Relaxed point defects in C6SH4Br2 (P21/c)

Each is one defect in a periodic cell, named by the atoms that it adds and removes. Nearby atoms may have rearranged, and its site needn't be the most stable one. Unless it was free, the lattice is the bulk crystal's, which may come from another functional.

One interstitial H atom (Br24C72H49S12, charge -2, atomic moments summing to 0.7 μB), loosely relaxed in r2SCAN+rVV10:
157
Lattice="0 -11.7668 0 -12.2536 0 -0.5214 0.5947 0 -15.4606" pbc="T T T"
C -9.633 -8.374 -15.894
C -7.455 -7.297 -15.799
C -3.503 -8.436 -15.554
C -3.664 -4.562 -15.574
C -1.332 -7.339 -15.535
C -3.523 -0.574 -15.542
C -1.516 -3.441 -15.405
H -4.503 -5.068 -15.109
H -0.468 -10.913 -15.018
H -4.299 -8.95 -15.018
H -0.463 -6.971 -15.001
H -4.332 -1.056 -15.007
C -2.393 -7.948 -14.851
C -2.384 -0.134 -14.855
C -7.543 -11.33 -14.834
C -2.602 -4.078 -14.801
H -0.688 -3.063 -14.814
C -9.624 -0.687 -14.681
C -9.672 -4.622 -14.595
C -9.576 -8.516 -14.517
C -7.565 -3.554 -14.536
H -6.649 -10.935 -14.35
C -7.458 -7.468 -14.425
C -8.498 -0.197 -14.047
C -8.593 -4.183 -13.842
C -8.501 -8.093 -13.749
Br -11.06 -9.296 -13.619
Br -11.145 -5.375 -13.649
Br -10.946 -1.547 -13.6
Br -6.111 -2.866 -13.539
Br -6.023 -6.789 -13.407
S -2.357 -8.134 -13.101
S -2.698 -4.307 -13.068
H -0.934 -0.571 -13.146
S -2.268 -0.36 -13.114
Br -4.944 -10.392 -12.966
H -8.35 -0.305 -12.977
H -1.276 -7.343 -12.947
H -8.558 -4.305 -12.767
H -1.596 -3.604 -12.753
H -8.473 -8.23 -12.676
H -2.998 -9.983 -10.979
H -2.778 -6.146 -10.996
H -2.825 -2.14 -10.962
H -9.771 -1.642 -10.96
H -9.904 -5.697 -10.901
H -9.984 -9.643 -10.825
S -8.725 -6.277 -10.62
S -8.678 -2.35 -10.63
S -8.803 -10.214 -10.535
Br -5.321 -4.803 -10.352
Br -0.332 -11.103 -10.184
Br -0.208 -3.285 -10.193
Br -5.268 -0.85 -10.081
Br -5.41 -8.591 -10.01
Br -0.225 -7.172 -9.969
C -2.891 -9.886 -9.902
C -2.801 -6.011 -9.922
C -2.761 -2.095 -9.881
C -3.894 -5.438 -9.285
C -1.788 -10.357 -9.205
C -1.661 -2.567 -9.183
C -3.896 -9.304 -9.135
C -1.751 -6.413 -9.108
C -3.785 -1.532 -9.126
C -8.802 -6.012 -8.878
H -10.715 -4.981 -8.857
C -8.799 -2.114 -8.897
H -10.728 -1.124 -8.907
C -8.877 -9.955 -8.801
H -10.797 -8.947 -8.763
H -6.9 -6.997 -8.557
H -6.889 -3.076 -8.57
H -6.97 -10.941 -8.512
C -9.884 -5.362 -8.266
C -9.903 -1.493 -8.307
C -9.957 -9.315 -8.184
C -7.739 -6.487 -8.101
C -7.74 -2.585 -8.112
C -7.802 -10.429 -8.04
C -3.974 -5.305 -7.91
C -1.665 -10.293 -7.825
C -3.84 -9.225 -7.753
C -1.546 -2.51 -7.805
C -1.762 -6.296 -7.729
C -3.734 -1.447 -7.744
H -4.837 -4.846 -7.442
H -0.781 -10.679 -7.33
H -0.673 -2.906 -7.294
H -4.651 -8.77 -7.195
H -4.55 -1.003 -7.185
C -2.719 -9.735 -7.096
H -0.918 -6.621 -7.131
C -2.905 -5.752 -7.125
C -2.605 -1.946 -7.08
C -9.843 -5.221 -6.904
C -9.914 -1.355 -6.928
C -9.926 -9.155 -6.807
C -7.83 -10.241 -6.669
C -7.791 -6.318 -6.725
C -7.811 -2.417 -6.741
C -8.843 -5.679 -6.081
C -8.887 -1.803 -6.112
Br -11.426 -0.545 -6.114
C -8.875 -9.598 -6.018
Br -11.408 -8.345 -5.94
Br -6.353 -7.005 -5.661
Br -6.383 -3.047 -5.664
Br -6.402 -10.904 -5.614
Br -11.967 -4.303 -5.623
S -3.059 -5.647 -5.383
S -2.693 -9.622 -5.347
S -2.547 -1.804 -5.333
H -1.583 -10.354 -5.16
H -1.727 -5.451 -5.133
H -1.494 -2.663 -5.15
H -8.86 -5.552 -5.002
H -8.917 -1.676 -5.037
H -8.874 -9.463 -4.945
H -3.213 -11.441 -3.254
H -3.145 -7.54 -3.259
H -10.698 -0.43 -3.277
H -10.432 -4.198 -3.221
H -3.144 -3.608 -3.202
S -9.53 -11.565 -3.099
H -10.335 -7.96 -3.076
S -9.249 -3.63 -2.908
S -9.076 -7.566 -2.816
Br -5.638 -5.026 -2.554
Br -5.593 -8.934 -2.476
Br -0.612 -10.322 -2.406
Br -0.601 -6.389 -2.421
Br -5.633 -1.086 -2.448
C -3.15 -11.557 -2.179
C -3.1 -7.661 -2.183
Br -0.641 -2.461 -2.158
C -3.157 -3.743 -2.127
C -2.053 -11.12 -1.456
C -4.117 -8.28 -1.469
C -4.211 -4.383 -1.486
C -4.165 -0.404 -1.455
C -9.441 -11.731 -1.357
C -2.014 -7.209 -1.45
H -7.543 -10.711 -1.332
C -2.123 -3.287 -1.321
C -9.28 -3.869 -1.174
C -9.142 -7.768 -1.075
H -11.213 -4.845 -1.057
H -11.08 -8.739 -0.996
H -7.365 -2.883 -0.956
H -11.325 -0.996 -1.043
H -7.225 -6.796 -0.833
C -8.304 -11.209 -0.74
C -10.431 -0.586 -0.588
C -10.348 -4.486 -0.511
C -8.179 -3.391 -0.45
C -1.936 -11.278 -0.086

One interstitial S atom (Br24C72H48S13, charge -1, atomic moments summing to 0.6 μB), loosely relaxed in r2SCAN+rVV10:
157
Lattice="0 -11.7668 0 -12.2536 0 -0.5214 0.5947 0 -15.4606" pbc="T T T"
C -3.558 -0.626 -15.528
C -1.38 -11.324 -15.434
H -4.362 -8.991 -15.134
H -4.355 -5.065 -15.146
H -0.502 -7.054 -15.02
H -0.504 -3.104 -15.025
H -4.392 -1.114 -15.035
H -0.523 -10.967 -14.874
C -2.44 -8.021 -14.91
C -2.434 -4.088 -14.921
C -9.571 -4.672 -14.85
C -2.462 -0.166 -14.788
C -7.45 -3.632 -14.718
C -9.564 -8.558 -14.593
C -9.615 -0.71 -14.635
C -7.507 -11.422 -14.481
C -7.435 -7.525 -14.496
C -8.481 -4.304 -14.08
Br -11.069 -5.442 -13.964
C -8.473 -8.166 -13.831
Br -11.118 -1.502 -13.787
C -8.557 -0.296 -13.838
Br -11.044 -9.337 -13.691
Br -6.031 -2.987 -13.635
Br -5.97 -6.903 -13.476
Br -6.065 -10.791 -13.425
S -2.475 -8.243 -13.175
S -2.48 -4.297 -13.181
S -2.517 -0.389 -13.053
H -8.453 -4.472 -13.013
H -1.274 -7.7 -12.915
H -1.308 -3.696 -12.913
H -1.327 -11.599 -12.774
H -8.434 -8.36 -12.767
H -8.544 -0.463 -12.769
H -2.843 -6.145 -11.086
H -9.838 -5.125 -11.136
S -9.79 -3.76 -11.14
H -2.798 -10.039 -10.988
H -2.858 -2.136 -10.844
S -8.6 -6.811 -10.575
S -8.792 -10.1 -10.467
H -8.797 -8.238 -10.503
S -9.234 -0.956 -10.495
Br -5.309 -8.712 -10.272
Br -5.336 -4.77 -10.302
Br -5.439 -0.8 -10.34
Br -0.233 -7.215 -10.176
Br -0.208 -11.107 -10.038
C -2.812 -6.029 -10.01
C -2.787 -9.926 -9.911
H -9.172 -3.734 -9.949
C -2.943 -2.007 -9.771
Br -0.34 -3.148 -9.655
C -1.73 -6.473 -9.264
C -3.856 -5.426 -9.316
C -3.854 -9.341 -9.241
C -4.06 -1.413 -9.202
C -1.712 -10.359 -9.148
C -8.71 -6.453 -8.852
H -10.686 -5.565 -8.942
C -1.935 -2.424 -8.914
H -7.296 -2.357 -8.835
C -9.209 -1.34 -8.818
C -8.839 -9.935 -8.747
H -10.796 -9.009 -8.709
H -6.91 -10.853 -8.455
H -6.749 -7.251 -8.451
H -11.155 -0.473 -8.47
C -9.831 -5.799 -8.319
C -8.122 -2.018 -8.219
C -9.953 -9.347 -8.116
C -7.759 -10.386 -7.968
C -7.619 -6.759 -8.033
C -10.295 -0.943 -8.01
C -3.878 -9.198 -7.862
C -1.67 -6.354 -7.884
C -3.843 -5.272 -7.939
C -1.685 -10.24 -7.765
C -4.197 -1.248 -7.832
C -2.026 -2.293 -7.537
H -4.722 -8.729 -7.367
H -4.667 -4.777 -7.434
H -5.076 -0.771 -7.417
H -0.808 -6.718 -7.336
H -0.831 -10.596 -7.199
C -2.739 -5.744 -7.221
C -2.782 -9.657 -7.125
C -9.82 -5.471 -6.971
C -3.173 -1.71 -6.998
H -1.223 -2.651 -6.901
C -8.107 -2.186 -6.845
C -9.933 -9.211 -6.74
C -7.686 -6.446 -6.688
C -10.21 -1.127 -6.651
C -7.808 -10.236 -6.595
Br -11.329 -4.581 -6.219
C -8.771 -5.788 -6.122
Br -6.614 -3.03 -5.998
C -9.123 -1.719 -6.019
C -8.879 -9.634 -5.942
Br -11.436 -8.419 -5.858
Br -6.241 -6.902 -5.559
Br -11.67 -0.541 -5.571
Br -6.354 -10.862 -5.545
S -2.747 -5.508 -5.481
S -2.844 -9.46 -5.384
S -3.402 -1.566 -5.267
H -1.562 -6.092 -5.242
H -1.609 -9.925 -5.126
H -8.783 -5.522 -5.072
H -8.88 -9.499 -4.868
H -2.158 -1.941 -4.913
H -9.068 -1.812 -4.943
H -10.273 -4.08 -3.395
H -3.153 -7.556 -3.313
H -3.118 -3.671 -3.326
H -3.135 -11.46 -3.194
H -10.291 -8.019 -3.154
H -10.235 -0.187 -3.205
S -9.066 -3.568 -3.097
S -9.055 -11.396 -2.885
S -9.108 -7.45 -2.868
Br -5.616 -8.96 -2.555
Br -5.587 -5.038 -2.59
Br -5.635 -1.062 -2.452
Br -0.562 -6.49 -2.406
Br -0.559 -2.559 -2.426
C -3.09 -3.79 -2.25
Br -0.56 -10.379 -2.246
C -3.117 -7.69 -2.238
C -3.107 -11.602 -2.12
C -4.129 -4.403 -1.563
C -4.151 -8.312 -1.548
C -2.036 -7.263 -1.483
C -2.016 -3.348 -1.494
C -9.139 -3.839 -1.372
C -4.152 -0.452 -1.441
C -2.035 -11.177 -1.349
H -11.086 -4.786 -1.332
C -9.147 -11.666 -1.159
H -11.095 -8.69 -1.065
C -9.148 -7.742 -1.141
H -7.224 -2.867 -1.092
H -11.077 -0.88 -1.137
H -7.24 -10.694 -0.853
H -7.218 -6.794 -0.888
C -10.226 -4.463 -0.757
C -8.046 -3.393 -0.62
C -10.226 -8.364 -0.503
C -10.234 -0.532 -0.55
C -8.072 -11.21 -0.388
C -8.042 -7.306 -0.403
C -4.137 -8.489 -0.175
C -4.126 -4.57 -0.188
C -1.962 -7.41 -0.108
C -1.954 -3.476 -0.117

One interstitial Br atom (Br25C72H48S12, charge +1), loosely relaxed in r2SCAN+rVV10:
157
Lattice="0 -11.7668 0 -12.2536 0 -0.5214 0.5947 0 -15.4606" pbc="T T T"
C -9.688 -4.431 -15.89
C -7.496 -11.184 -15.76
H -4.434 -5.242 -15.281
H -4.448 -8.77 -15.169
H -0.482 -10.591 -15.122
H -0.449 -7.121 -15.065
H -4.447 -0.556 -15.131
C -2.487 -11.416 -14.999
C -2.455 -7.95 -14.964
C -2.455 -4.411 -15.035
H -0.484 -3.495 -15.038
C -9.686 -0.6 -14.558
C -9.61 -8.453 -14.534
C -9.618 -4.53 -14.51
C -7.514 -3.456 -14.472
C -7.567 -11.333 -14.385
C -7.502 -7.389 -14.441
C -8.551 -7.998 -13.763
C -8.548 -4.059 -13.764
Br -11.221 -1.37 -13.735
C -8.648 -0.165 -13.747
Br -11.083 -9.237 -13.607
Br -11.044 -5.366 -13.552
Br -6.023 -2.803 -13.5
Br -6.06 -6.726 -13.404
Br -6.156 -10.666 -13.296
S -2.537 -4.585 -13.291
S -2.559 -11.369 -13.248
S -2.524 -8.098 -13.218
H -1.195 -4.638 -13.056
H -1.231 -11.213 -13.007
H -1.207 -7.902 -12.987
Br -2.532 -2.065 -13.006
H -8.543 -8.106 -12.685
H -8.514 -4.167 -12.686
H -8.679 -0.274 -12.669
H -2.872 -9.986 -11.045
H -2.851 -6.221 -11.035
H -10.017 -9.565 -10.816
H -10.012 -5.609 -10.811
H -10.028 -1.713 -10.818
H -2.862 -2.324 -10.697
S -8.828 -10.132 -10.553
S -8.831 -6.198 -10.563
S -8.845 -2.292 -10.55
Br -5.363 -8.698 -10.287
Br -5.306 -4.785 -10.326
Br -0.33 -11.195 -10.168
Br -0.262 -7.272 -10.112
Br -5.302 -0.892 -10.068
C -2.847 -9.918 -9.967
C -2.824 -6.077 -9.962
Br -0.274 -3.355 -9.822
C -2.833 -2.175 -9.633
C -3.898 -9.335 -9.273
C -3.871 -5.458 -9.29
C -1.778 -10.392 -9.224
C -1.753 -6.513 -9.198
C -3.878 -1.538 -8.984
C -1.748 -2.589 -8.883
C -8.886 -9.918 -8.815
C -8.875 -6.003 -8.822
C -8.901 -2.082 -8.81
H -10.829 -8.958 -8.746
H -10.82 -5.047 -8.716
H -10.833 -1.098 -8.729
H -6.954 -10.862 -8.557
H -6.939 -6.946 -8.602
H -6.984 -3.058 -8.566
C -9.978 -9.319 -8.178
C -9.961 -5.413 -8.165
C -9.983 -1.47 -8.166
C -7.795 -10.381 -8.07
C -7.774 -6.472 -8.097
C -7.813 -2.563 -8.072
C -3.903 -9.213 -7.895
C -3.882 -5.298 -7.915
C -1.721 -10.296 -7.843
C -1.703 -6.38 -7.82
C -3.883 -1.356 -7.614
C -1.696 -2.442 -7.509
H -4.733 -8.742 -7.379
H -4.711 -4.801 -7.42
H -0.869 -10.683 -7.294
H -0.847 -6.738 -7.258
C -2.8 -9.698 -7.18
C -2.791 -5.774 -7.178
H -4.707 -0.853 -7.12
H -0.844 -2.797 -6.94
C -2.789 -1.834 -6.882
C -9.939 -9.189 -6.8
C -9.904 -5.297 -6.786
C -9.936 -1.348 -6.787
C -7.818 -10.226 -6.694
C -7.782 -6.332 -6.72
C -7.823 -2.404 -6.696
C -8.876 -9.625 -6.023
C -8.83 -5.739 -6.027
C -8.871 -1.792 -6.019
Br -11.426 -8.413 -5.905
Br -11.381 -4.529 -5.861
Br -11.416 -0.572 -5.875
Br -6.366 -10.858 -5.654
Br -6.315 -6.975 -5.713
Br -6.371 -3.051 -5.666
S -2.84 -9.522 -5.44
S -2.844 -5.565 -5.441
H -1.616 -10.026 -5.203
H -1.625 -6.069 -5.183
S -2.853 -1.644 -5.148
H -8.866 -9.507 -4.946
H -8.808 -5.63 -4.95
H -1.625 -2.122 -4.887
H -8.854 -1.679 -4.942
H -3.033 -11.512 -3.393
H -3.102 -7.593 -3.368
H -3.167 -3.619 -3.352
H -10.249 -8.148 -3.12
H -10.309 -4.306 -3.106
H -10.172 -0.303 -3.14
S -9.021 -11.457 -2.819
S -9.089 -7.534 -2.838
S -9.188 -3.621 -2.843
Br -5.69 -4.96 -2.684
Br -5.649 -8.852 -2.592
Br -5.566 -0.971 -2.562
Br -0.44 -10.414 -2.544
Br -0.488 -6.573 -2.451
C -3.041 -11.5 -2.309
C -3.081 -7.699 -2.289
C -3.126 -3.846 -2.292
Br -0.547 -2.653 -2.343
C -4.193 -4.475 -1.66
C -1.96 -11.013 -1.586
C -4.166 -8.237 -1.602
C -4.134 -0.222 -1.598
C -1.982 -7.311 -1.536
C -2.022 -3.517 -1.515
C -9.152 -11.655 -1.084
C -9.161 -7.735 -1.101
C -9.218 -3.818 -1.103
H -11.097 -0.845 -1.074
H -11.088 -8.724 -1.02
H -11.13 -4.833 -0.975
H -7.248 -6.755 -0.855
H -7.298 -2.837 -0.905
H -7.239 -10.696 -0.763
C -10.245 -8.342 -0.454
C -10.267 -0.481 -0.478
C -8.078 -7.246 -0.358
C -8.121 -3.321 -0.39
C -4.183 -4.763 -0.302
C -1.94 -10.969 -0.199
C -4.181 -8.353 -0.219
C -1.926 -7.435 -0.155
C -1.945 -3.791 -0.161
C -4.185 -0.17 -0.214

One interstitial Br atom (Br25C72H48S12, charge -1), loosely relaxed in r2SCAN+rVV10:
157
Lattice="0 -11.7668 0 -12.2536 0 -0.5214 0.5947 0 -15.4606" pbc="T T T"
C -9.638 -4.417 -15.878
C -7.531 -3.213 -15.788
C -1.634 -3.764 -15.463
C -1.609 -11.427 -15.355
H -4.723 -5.209 -15.421
H -4.305 -8.977 -15.299
H -4.733 -1.014 -15.256
C -2.364 -8.088 -14.982
H -0.405 -7.157 -14.978
C -2.771 -4.418 -14.963
C -9.314 -0.395 -14.886
H -0.802 -3.523 -14.809
C -2.794 -0.19 -14.82
H -0.781 -11.154 -14.711
C -7.245 -11.041 -14.694
C -9.528 -8.448 -14.648
C -7.437 -7.35 -14.494
C -9.552 -4.6 -14.507
C -7.496 -3.426 -14.419
C -8.294 -11.697 -14.074
Br -10.769 -1.271 -14.075
C -8.485 -7.997 -13.853
Br -11.021 -9.257 -13.799
C -8.493 -4.123 -13.747
Br -5.875 -10.374 -13.565
Br -10.958 -5.504 -13.617
Br -6.012 -6.678 -13.442
Br -6.048 -2.728 -13.414
S -2.376 -8.533 -13.281
S -2.918 -4.952 -13.307
S -3.059 -0.38 -13.1
H -8.319 -0.073 -13
H -1.701 -7.45 -12.864
H -8.487 -8.132 -12.779
H -1.962 -4.086 -12.779
H -1.862 -0.984 -12.778
H -8.445 -4.275 -12.676
Br -0.636 -2.674 -12.119
H -2.789 -10.228 -11.058
H -10.018 -9.659 -10.975
H -2.906 -6.293 -10.985
H -9.99 -5.678 -10.771
H -10.382 -1.873 -10.816
S -8.807 -10.169 -10.693
S -9.109 -2.253 -10.589
S -8.837 -6.326 -10.535
H -2.545 -2.514 -10.468
Br -5.268 -8.793 -10.36
Br -5.353 -4.834 -10.248
Br -5.128 -1.029 -10.156
Br -0.231 -11.286 -10.118
Br -0.303 -7.324 -10.078
C -2.765 -10.058 -9.988
C -2.868 -6.144 -9.913
C -2.681 -2.293 -9.416
C -3.805 -9.421 -9.326
C -1.692 -10.477 -9.215
C -1.789 -6.575 -9.157
C -3.897 -5.5 -9.236
C -8.871 -9.932 -8.96
Br -0.144 -3.579 -8.967
H -10.832 -9.009 -8.881
C -9.086 -1.999 -8.853
C -3.786 -1.603 -8.934
C -8.823 -6.116 -8.796
H -6.928 -10.853 -8.709
H -7.168 -2.989 -8.68
H -10.996 -0.987 -8.69
H -6.861 -7.013 -8.611
H -10.806 -5.269 -8.633
C -1.726 -2.66 -8.476
C -9.966 -9.339 -8.319
C -7.765 -10.367 -8.219
C -7.969 -2.479 -8.156
C -10.128 -1.365 -8.163
C -7.69 -6.542 -8.094
C -9.903 -5.551 -8.112
C -3.804 -9.218 -7.957
C -3.87 -5.298 -7.867
C -1.635 -10.302 -7.84
C -1.715 -6.415 -7.782
C -3.958 -1.3 -7.594
H -4.629 -8.705 -7.474
H -4.676 -4.763 -7.375
H -0.779 -10.65 -7.271
H -4.83 -0.756 -7.257
C -2.711 -9.67 -7.208
H -0.849 -6.762 -7.23
C -2.772 -5.767 -7.137
C -1.849 -2.391 -7.126
C -9.907 -9.17 -6.944
C -7.762 -10.166 -6.849
C -7.919 -2.313 -6.782
C -10.031 -1.251 -6.786
C -7.655 -6.357 -6.723
C -9.795 -5.358 -6.745
C -2.979 -1.71 -6.686
H -1.087 -2.721 -6.431
C -8.815 -9.552 -6.181
C -8.939 -1.703 -6.062
Br -11.394 -8.407 -6.03
C -8.681 -5.739 -6.017
Br -6.282 -10.751 -5.821
Br -11.255 -4.57 -5.81
Br -6.442 -2.979 -5.798
Br -11.483 -0.496 -5.804
Br -6.157 -6.97 -5.743
S -2.754 -9.381 -5.477
S -2.779 -5.47 -5.407
H -1.597 -9.995 -5.179
H -1.557 -5.969 -5.152
H -8.784 -9.386 -5.112
H -8.884 -1.6 -4.986
S -3.225 -1.381 -4.992
H -8.614 -5.57 -4.949
H -2.019 -1.798 -4.562
H -10.009 -11.611 -3.381
H -2.993 -7.358 -3.338
H -3.203 -3.474 -3.275
H -3.121 -11.31 -3.185
H -10.161 -7.943 -3.216
S -8.781 -11.123 -3.129
H -10.403 -4.01 -3.037
S -8.996 -7.351 -2.903
Br -5.789 -4.84 -2.832
S -9.232 -3.404 -2.788
Br -5.506 -8.752 -2.732
Br -5.74 -0.877 -2.692
C -2.98 -7.561 -2.274
Br -0.411 -6.41 -2.338
C -3.242 -3.733 -2.225
C -3.188 -11.521 -2.125
Br -0.56 -10.479 -2.053
Br -0.662 -2.589 -2.076
C -4.039 -8.21 -1.657
C -4.348 -4.378 -1.688
C -4.318 -0.336 -1.567
C -1.911 -7.198 -1.469
C -8.833 -11.345 -1.39
H -10.715 -0.643 -1.397
C -2.141 -11.221 -1.264
C -2.209 -3.436 -1.347
C -9.069 -7.635 -1.173
H -6.956 -10.317 -1.058
H -10.985 -8.652 -1.145
C -9.208 -3.715 -1.058
H -11.078 -4.806 -0.973
H -7.171 -6.646 -0.881
H -7.34 -2.65 -0.823
C -9.903 -0.244 -0.8
C -7.783 -10.85 -0.605
C -10.148 -8.283 -0.563
C -7.998 -7.163 -0.406
C -4.437 -4.714 -0.352
C -4.055 -8.476 -0.297
C -4.437 -0.555 -0.208
C -1.862 -7.445 -0.109

C in place of one H atom (Br24C73H47S12, charge +1), loosely relaxed in r2SCAN+rVV10:
156
Lattice="0 -11.7668 0 -12.2536 0 -0.5214 0.5947 0 -15.4606" pbc="T T T"
C -7.615 -11.196 -15.773
C -9.469 -8.25 -15.811
C -7.507 -3.346 -15.797
C -9.771 -0.546 -15.833
C -4.029 -0.76 -15.609
H -4.154 -9.159 -15.254
H -4.914 -1.283 -15.27
C -1.975 -11.257 -15.184
H -0.265 -7.259 -15.221
H -4.449 -4.936 -15.22
C -2.199 -8.233 -15.111
H -0.569 -3.051 -14.98
C -2.516 -4.01 -14.938
C -3.106 -0.196 -14.759
C -9.67 -4.57 -14.59
C -7.223 -7.327 -14.459
C -9.69 -0.693 -14.459
C -7.593 -11.369 -14.397
C -9.336 -8.368 -14.438
C -7.556 -3.525 -14.424
C -1.516 -10.771 -13.854
C -8.625 -4.143 -13.785
C -8.238 -7.926 -13.723
Br -11.172 -5.376 -13.733
C -8.616 -0.242 -13.706
H -0.486 -10.901 -13.517
S -1.951 -8.925 -13.509
Br -5.698 -6.725 -13.512
Br -11.169 -1.456 -13.529
Br -6.136 -10.693 -13.389
Br -10.715 -9.216 -13.425
H -0.66 -8.505 -13.325
Br -6.133 -2.89 -13.346
S -2.628 -4.207 -13.198
S -2.823 -0.006 -13.022
H -1.359 -3.858 -12.911
H -8.638 -4.273 -12.709
H -8.165 -8.052 -12.65
H -8.576 -0.362 -12.63
H -2.908 -6.145 -11.129
H -2.941 -9.998 -10.968
H -2.828 -2.23 -11.032
H -10.072 -5.672 -10.84
H -10.057 -1.705 -10.802
H -9.979 -9.452 -10.709
S -8.86 -6.193 -10.582
S -8.842 -10.118 -10.466
S -8.866 -2.265 -10.542
Br -0.324 -7.272 -10.274
Br -5.377 -4.769 -10.316
Br -5.326 -0.867 -10.29
Br -0.341 -11.121 -10.174
Br -5.407 -8.697 -10.155
C -2.867 -6.045 -10.052
Br -0.262 -3.34 -10.107
C -2.813 -2.119 -9.955
C -2.878 -9.905 -9.893
C -1.782 -6.5 -9.319
C -3.898 -5.437 -9.343
C -3.863 -1.518 -9.272
C -1.781 -10.36 -9.181
C -3.917 -9.332 -9.173
C -1.744 -2.566 -9.193
C -8.904 -5.975 -8.841
C -8.914 -2.045 -8.804
C -8.879 -9.908 -8.727
H -10.849 -5.016 -8.748
H -10.86 -1.089 -8.713
H -10.818 -8.937 -8.648
H -6.967 -6.914 -8.608
H -6.982 -2.995 -8.568
H -6.954 -10.867 -8.488
C -9.99 -5.377 -8.192
C -10 -1.444 -8.155
C -9.965 -9.301 -8.084
C -7.802 -6.433 -8.11
C -7.815 -2.508 -8.071
C -7.787 -10.38 -7.992
C -3.871 -5.296 -7.966
C -1.697 -6.389 -7.94
C -3.874 -1.375 -7.894
C -1.692 -10.273 -7.799
C -3.89 -9.218 -7.793
C -1.694 -2.45 -7.814
H -0.833 -6.765 -7.402
H -4.687 -4.807 -7.444
H -4.709 -0.896 -7.393
H -0.822 -10.651 -7.272
H -4.714 -8.759 -7.258
C -2.763 -5.783 -7.263
H -0.841 -2.821 -7.256
C -2.78 -1.853 -7.162
C -2.767 -9.7 -7.105
C -9.931 -5.242 -6.813
C -9.942 -1.31 -6.777
C -9.916 -9.171 -6.706
C -7.805 -6.274 -6.735
C -7.819 -2.35 -6.696
C -7.796 -10.22 -6.617
C -8.855 -5.672 -6.052
C -8.867 -1.74 -6.015
C -8.846 -9.61 -5.941
Br -11.407 -4.461 -5.901
Br -11.434 -0.548 -5.869
Br -11.395 -8.392 -5.798
Br -6.334 -6.909 -5.722
Br -6.353 -3.007 -5.692
Br -6.333 -10.86 -5.597
S -2.769 -5.588 -5.522
S -2.783 -9.555 -5.354
S -2.828 -1.671 -5.418
H -1.566 -6.143 -5.304
H -1.64 -2.247 -5.174
H -1.548 -10.046 -5.147
H -8.829 -5.547 -4.976
H -8.828 -9.489 -4.865
H -8.842 -1.614 -4.939
H -3.226 -7.269 -3.357
H -3.064 -3.621 -3.35
H -10.255 -4.104 -3.159
H -10.34 -0.44 -3.057
H -2.994 -11.667 -3.047
H -10.215 -8.064 -3.016
S -9.351 -11.354 -2.758
S -9.044 -7.443 -2.793
S -9.084 -3.528 -2.841
Br -5.605 -1.186 -2.762
Br -5.585 -4.967 -2.666
Br -5.594 -8.842 -2.612
Br -0.553 -6.321 -2.526
Br -0.536 -2.493 -2.359
C -3.118 -7.516 -2.306
C -3.075 -3.728 -2.272
C -3.18 -11.729 -1.98
Br -0.662 -10.43 -1.73
C -4.102 -8.237 -1.636
C -1.973 -7.157 -1.603
C -4.148 -4.32 -1.616
C -2.026 -3.284 -1.48
C -4.34 -0.578 -1.506
C -2.271 -11.181 -1.074
C -9.019 -7.64 -1.053
H -11.123 -4.756 -1.096
C -9.179 -3.794 -1.112
C -9.312 -11.671 -1.033
H -10.934 -8.644 -0.865
H -7.083 -6.684 -0.915
H -11.228 -0.91 -0.919
H -7.398 -10.683 -0.819
H -7.255 -2.858 -0.808
C -10.281 -4.41 -0.506
C -7.887 -7.168 -0.372
C -3.977 -8.584 -0.298
C -1.782 -7.508 -0.274
C -4.193 -4.466 -0.24
C -2.007 -3.411 -0.099
